Relaxed surfaces of CdGa2Se4 (I-4)

Miller indices refer to the conventional cell with roughly a = 5.7 Å, c = 10.6 Å. A slab's termination, or an adsorbate's site, needn't be the most stable one. Unless it was free, the lattice is the bulk crystal's, which may come from another functional.

A (100) slab (4 Cd, 8 Ga and 16 Se atoms), relaxed in r2SCAN+rVV10:
28
Lattice="5.6955 0 0 0 10.6723 0 0 0 26.0847" pbc="T T F"
Se 3.968 1.19 6.915
Se 1.452 4.103 7.197
Ga 2.866 2.595 8.382
Cd 5.409 0.457 8.826
Ga 0.34 4.917 9.023
Se 1.342 6.854 9.967
Se 4.307 3.782 10.071
Se 1.556 1.553 10.243
Se 4.162 9.188 10.183
Cd 2.872 5.381 11.592
Ga 5.685 8.016 11.628
Ga 2.825 10.66 11.551
Se 4.218 1.481 12.87
Se 1.574 9.209 13.001
Se 1.274 3.873 13.084
Se 4.326 6.817 13.215
Cd 5.671 0.045 14.492
Ga 2.858 2.68 14.457
Ga 0.023 5.324 14.534
Se 1.291 6.889 15.842
Se 4.382 3.852 15.901
Se 4.237 9.118 16.014
Se 1.506 1.518 16.118
Ga 2.508 10.253 17.062
Cd 3.135 5.793 17.259
Ga 5.677 7.931 17.703
Se 1.396 9.44 18.887
Se 4.576 6.527 19.17

A (211) slab (5 Cd, 10 Ga and 20 Se atoms), relaxed in r2SCAN+rVV10 with the first 13 atoms held:
35
Lattice="6.6853 0 0 -0.5929 10.4508 0 0 0 26.6473" pbc="T T F"
Se 3.769 9.418 11.215
Ga 5.176 5.157 11.526
Se 2.975 5.998 12.025
Cd 4.259 1.414 12.145
Se 1.771 2.2 12.381
Se 0.652 8.943 12.959
Ga 1.833 4.381 13.384
Se 6.195 4.899 13.693
Ga 0.917 0.638 14.003
Se 5.401 1.479 14.502
Cd 6.092 7.347 14.623
Se 3.604 8.133 14.858
Se 3.078 4.425 15.437
Se 4.367 0.839 7.432
Se 3.023 7.485 7.68
Se 1.622 3.809 7.954
Cd 0.029 1.729 8.355
Ga 3.423 2.607 8.659
Ga 2.958 9.406 8.92
Se 0.737 10.305 9.519
Cd 1.962 6.098 9.563
Se 6.065 6.662 9.888
Se 5.145 3.061 10.265
Ga 6.078 8.848 10.923
Ga 3.714 10.279 15.941
Se 1.966 0.419 16.152
Ga 2.757 6.571 16.521
Se 0.525 7.393 17.049
Cd 2.037 2.828 17.326
Se 6.159 3.481 17.386
Ga 5.744 5.714 17.843
Se 4.772 10.22 18.059
Ga 4.745 1.927 18.62
Se 3.765 6.527 18.668
Se 2.959 2.717 19.737

A (100) slab (6 Cd, 12 Ga and 24 Se atoms), relaxed in r2SCAN+rVV10 with the first 18 atoms held:
42
Lattice="5.6955 0 0 0 10.6723 0 0 0 31.7801" pbc="T T F"
Se 4.235 1.495 12.885
Se 1.581 9.178 13.006
Se 1.267 3.841 13.079
Se 4.308 6.831 13.199
Cd 0 0 14.466
Ga 2.848 2.668 14.466
Ga 0 5.336 14.466
Se 1.388 6.831 15.733
Se 4.428 3.841 15.854
Se 4.115 9.178 15.926
Se 1.46 1.495 16.047
Ga 2.848 0 17.314
Cd 2.848 5.336 17.314
Ga 0 8.004 17.314
Se 4.235 1.495 18.581
Se 1.581 9.178 18.702
Se 1.267 3.841 18.774
Se 4.308 6.831 18.895
Se 3.965 1.181 6.922
Se 1.454 4.091 7.2
Ga 2.866 2.586 8.39
Cd 5.415 0.461 8.832
Ga 0.337 4.911 9.019
Se 1.342 6.847 9.958
Se 4.31 3.778 10.074
Se 4.158 9.196 10.187
Se 1.56 1.544 10.256
Cd 2.852 5.361 11.591
Ga 5.687 8.018 11.612
Ga 2.84 10.666 11.577
Cd 5.691 0.025 20.19
Ga 2.856 2.681 20.168
Ga 0.008 5.329 20.203
Se 1.288 6.88 21.524
Se 4.385 3.859 21.593
Se 4.233 9.114 21.706
Se 1.506 1.511 21.822
Ga 2.511 10.247 22.761
Cd 3.128 5.797 22.948
Ga 5.677 7.922 23.39
Se 1.393 9.428 24.58
Se 4.578 6.518 24.858
